Relaxed crystal structures

U2Pt5In4 (P-3m1), relaxed in r2SCAN:
{"group": "P-3m1", "cell": {"a": 4.563, "c": 12.986}, "sites": [["Pt", "1a", 0, 0, 0], ["In", "2d", "1/3", "2/3", 0.0802], ["Pt", "2d", "2/3", "1/3", 0.1381], ["U", "2c", 0, 0, 0.2547], ["Pt", "2d", "2/3", "1/3", 0.3582], ["In", "2d", "1/3", "2/3", 0.4326]]}

U2Pt5In4 (P-3m1), no spin, relaxed in r2SCAN:
{"group": "P-3m1", "cell": {"a": 4.514, "c": 12.955}, "sites": [["Pt", "1a", 0, 0, 0], ["In", "2d", "1/3", "2/3", 0.0797], ["Pt", "2d", "2/3", "1/3", 0.1451], ["U", "2c", 0, 0, 0.2541], ["Pt", "2d", "2/3", "1/3", 0.3562], ["In", "2d", "1/3", "2/3", 0.4334]]}

Th2Pt5In4 (R3m), relaxed in r2SCAN:
{"group": "R3m", "cell": {"a": 4.603, "c": 39.209}, "sites": [["In", "3a", 0, 0, 0.3333], ["Pt", "3a", 0, 0, 0.026], ["In", "3a", 0, 0, 0.7155], ["Pt", "3a", 0, 0, 0.4054], ["Th", "3a", 0, 0, 0.1089], ["Pt", "3a", 0, 0, 0.481], ["In", "3a", 0, 0, 0.8352], ["Pt", "3a", 0, 0, 0.1899], ["Th", "3a", 0, 0, 0.5616], ["Pt", "3a", 0, 0, 0.2639], ["In", "3a", 0, 0, 0.956]]}

Pa2Pt5In4 (R3m), relaxed in r2SCAN:
{"group": "R3m", "cell": {"a": 4.555, "c": 38.452}, "sites": [["In", "3a", 0, 0, 0.3333], ["Pt", "3a", 0, 0, 0.0277], ["In", "3a", 0, 0, 0.7176], ["Pt", "3a", 0, 0, 0.4079], ["Pa", "3a", 0, 0, 0.11], ["Pt", "3a", 0, 0, 0.4813], ["In", "3a", 0, 0, 0.8357], ["Pt", "3a", 0, 0, 0.1902], ["Pa", "3a", 0, 0, 0.5619], ["Pt", "3a", 0, 0, 0.2628], ["In", "3a", 0, 0, 0.9552]]}

Th2Pd5In4 (R3m), relaxed in r2SCAN:
{"group": "R3m", "cell": {"a": 4.62, "c": 38.731}, "sites": [["In", "3a", 0, 0, 0.3333], ["Pd", "3a", 0, 0, 0.0278], ["In", "3a", 0, 0, 0.7158], ["Pd", "3a", 0, 0, 0.405], ["Th", "3a", 0, 0, 0.1091], ["Pd", "3a", 0, 0, 0.4814], ["In", "3a", 0, 0, 0.8357], ["Pd", "3a", 0, 0, 0.1888], ["Th", "3a", 0, 0, 0.5623], ["Pd", "3a", 0, 0, 0.2635], ["In", "3a", 0, 0, 0.9561]]}

Zr5Rh2In4 (Pbam), relaxed in r2SCAN:
{"group": "Pbam", "cell": {"a": 7.601, "b": 17.475, "c": 3.406}, "sites": [["Zr", "2a", 0, 0, 0], ["Zr", "4g", 0.1386, 0.4194, 0], ["Zr", "4g", 0.2387, 0.7219, 0], ["Rh", "4h", 0.0531, 0.3069, 0.5], ["In", "4h", 0.0597, 0.8501, 0.5], ["In", "4h", 0.1984, 0.5675, 0.5]]}

Th2Pt5In4 (I4/mmm), relaxed in r2SCAN:
{"group": "I4/mmm", "cell": {"a": 4.352, "c": 25.325}, "sites": [["Pt", "2a", 0, 0, 0], ["In", "8g", 0, 0.5, 0.0651], ["Pt", "4e", 0, 0, 0.3641], ["Th", "4e", 0, 0, 0.1714], ["Pt", "4d", 0, 0.5, 0.25]]}

Th2Pt5In4 (P3m1), relaxed in r2SCAN:
{"group": "P3m1", "cell": {"a": 4.54, "c": 13.517}, "sites": [["In", "1c", "2/3", "1/3", 0], ["Pt", "1a", 0, 0, 0.0697], ["In", "1b", "1/3", "2/3", 0.1474], ["Pt", "1c", "2/3", "1/3", 0.2114], ["Th", "1a", 0, 0, 0.327], ["Pt", "1b", "1/3", "2/3", 0.4522], ["In", "1c", "2/3", "1/3", 0.5057], ["Pt", "1a", 0, 0, 0.5644], ["Th", "1b", "1/3", "2/3", 0.6832], ["Pt", "1c", "2/3", "1/3", 0.7955], ["In", "1a", 0, 0, 0.8662]]}

Zr2Pt5In4 (P3m1), no spin, relaxed in r2SCAN:
{"group": "P3m1", "cell": {"a": 4.636, "c": 11.35}, "sites": [["In", "1c", "2/3", "1/3", 0], ["Pt", "1a", 0, 0, 0.0933], ["In", "1b", "1/3", "2/3", 0.1798], ["Pt", "1c", "2/3", "1/3", 0.2424], ["Zr", "1a", 0, 0, 0.3442], ["Pt", "1b", "1/3", "2/3", 0.4474], ["In", "1c", "2/3", "1/3", 0.504], ["Pt", "1a", 0, 0, 0.6057], ["Zr", "1b", "1/3", "2/3", 0.6836], ["Pt", "1c", "2/3", "1/3", 0.7596], ["In", "1a", 0, 0, 0.854]]}
